Relaxed surfaces of N2ThCa2 (R-3m)

Miller indices refer to the conventional cell with roughly a = 3.6 Å, c = 27.5 Å. A slab's termination, or an adsorbate's site, needn't be the most stable one. Unless it was free, the lattice is the bulk crystal's, which may come from another functional.

A (11-26) slab (14 Ca, 14 N and 7 Th atoms), relaxed in r2SCAN+rVV10:
35
Lattice="6.2997 0 0 2.0999 9.8556 0 0 0 27.8642" pbc="T T F"
Ca 4.924 7.633 6.715
N 3.884 7.364 8.6
Th 2.026 8.668 8.947
Ca 3.006 1.505 9.26
Ca 2.979 5.398 9.349
N 6.505 9.731 9.812
N 7.433 6.778 10.126
Th 5.235 7.894 10.479
Ca 6.243 4.59 11.097
N 3.116 9.06 11.057
Ca 5.442 0.722 11.681
N 4.224 5.938 11.725
Th 2.096 7.225 12.268
Ca 3.122 3.871 12.78
N 6.313 8.426 12.861
Ca 4.323 9.854 13.225
N 7.339 5.248 13.375
Th 5.25 6.5 13.932
N 3.161 7.753 14.49
Ca 6.176 3.146 14.64
N 4.187 4.574 15.003
Ca 7.378 9.129 15.084
Th 2.104 5.775 15.596
N 6.276 7.062 16.139
Ca 2.957 2.422 16.183
N 1.083 3.94 16.808
Ca 4.256 8.41 16.767
Th 5.264 5.106 17.385
N 3.067 6.222 17.739
N 3.994 3.269 18.053
Ca 7.521 7.602 18.515
Ca 5.394 1.64 18.605
Th 2.174 4.332 18.917
N 6.615 5.636 19.264
Ca 5.576 5.367 21.149

A (2 1 -3 10) slab (20 Ca, 20 N and 10 Th atoms), relaxed in r2SCAN+rVV10 with the first 24 atoms held:
50
Lattice="9.6229 0 0 1.3747 9.9827 0 0 0 29.1736" pbc="T T F"
N 9.623 9.665 12.038
Ca 2.749 1.352 12.18
Ca 3.437 5.317 12.624
N 7.561 6.988 12.766
Th 2.062 8.563 12.948
N 4.811 0.155 13.131
Ca 8.936 1.826 13.272
Ca 9.623 5.791 13.717
N 4.124 7.461 13.858
Th 8.248 9.036 14.041
N 1.375 0.628 14.223
Ca 5.499 2.299 14.364
Ca 6.186 6.264 14.809
N 10.31 7.934 14.95
Th 4.811 9.509 15.133
N 7.561 1.102 15.316
Ca 2.062 2.772 15.457
Ca 2.749 6.737 15.902
N 6.873 8.408 16.043
Th 0 0 16.225
N 4.124 1.575 16.408
Ca 8.248 3.246 16.549
Ca 8.936 7.21 16.994
N 3.437 8.881 17.135
Ca 8.33 8.915 7.986
Ca 5.084 9.863 8.971
N 10.23 8.263 9.161
Th 2.618 7.094 9.703
Ca 9.576 0.333 9.979
N 7.009 8.832 10.016
Ca 5.745 4.413 10.183
N 4.435 6.145 10.719
N 3.444 9.035 10.75
Th 8.883 7.453 10.817
Ca 6.23 0.815 11.14
N 1.415 6.694 11.667
Th 5.518 7.95 11.778
Th 6.167 0.613 17.396
N 0.647 1.869 17.506
Ca 5.455 7.747 18.033
Th 2.802 1.109 18.357
N 9.616 9.511 18.424
N 7.25 2.418 18.454
Ca 5.94 4.15 18.991
Ca 2.109 8.23 19.195
N 6.05 9.714 19.157
Th 9.067 1.469 19.471
N 1.455 0.3 20.013
Ca 7.976 8.683 20.203
Ca 4.73 9.63 21.188

A (2 1 -3 10) slab (30 Ca, 30 N and 15 Th atoms), relaxed in r2SCAN+rVV10 with the first 25 atoms held:
75
Lattice="9.6229 0 0 1.3747 9.9827 0 0 0 34.6357" pbc="T T F"
Ca 6.186 6.264 14.809
N 10.31 7.934 14.95
Th 4.811 9.509 15.133
N 7.561 1.102 15.316
Ca 2.062 2.772 15.457
Ca 2.749 6.737 15.902
N 6.873 8.408 16.043
Th 0 0 16.225
N 4.124 1.575 16.408
Ca 8.248 3.246 16.549
Ca 8.936 7.21 16.994
N 3.437 8.881 17.135
Th 6.186 0.473 17.318
N 0.687 2.048 17.501
Ca 4.811 3.719 17.642
Ca 5.499 7.684 18.086
N 9.623 9.354 18.228
Th 2.749 0.947 18.41
N 6.873 2.521 18.593
Ca 1.375 4.192 18.734
Ca 2.062 8.157 19.179
N 6.186 9.828 19.32
Th 8.936 1.42 19.503
N 3.437 2.995 19.685
Ca 7.561 4.665 19.827
Ca 8.325 8.949 7.993
Ca 5.069 9.829 8.981
N 10.214 8.265 9.167
Th 2.591 7.081 9.708
Ca 9.579 0.327 9.979
N 6.978 8.809 10.029
Ca 5.595 4.316 10.199
N 4.361 6.091 10.757
Th 8.868 7.484 10.835
N 3.441 9.002 10.758
Ca 6.215 0.783 11.15
N 1.374 6.68 11.675
Th 5.484 7.892 11.804
N 9.607 9.585 12.042
Ca 2.83 1.341 12.173
Ca 3.211 5.249 12.598
N 7.589 7.113 12.863
Th 2.05 8.575 12.967
N 4.757 0.112 13.13
Ca 8.951 1.862 13.272
Ca 9.513 5.748 13.664
N 4.118 7.474 13.864
Th 8.229 9.054 14.062
N 1.367 0.615 14.204
Ca 5.486 2.337 14.36
Ca 8.261 8.592 20.276
N 1.383 0.332 20.432
Th 5.518 1.875 20.574
N 9.629 3.455 20.772
Ca 4.234 5.181 20.972
Ca 4.796 9.067 21.363
N 7.615 0.835 21.506
Th 2.074 2.354 21.669
N 6.158 3.816 21.773
Ca 0.913 5.68 22.037
Ca 10.917 9.588 22.463
N 4.14 1.344 22.594
Th 8.263 3.037 22.832
N 2.751 4.25 22.96
Ca 6.157 0.163 23.486
Th 4.879 3.445 23.8
N 0.683 1.927 23.878
N 9.386 4.838 23.879
Ca 8.152 6.614 24.436
N 6.769 2.12 24.607
Ca 2.793 0.62 24.657
Th 1.533 3.848 24.928
N 3.533 2.664 25.469
Ca 8.678 1.1 25.655
Ca 5.422 1.98 26.643
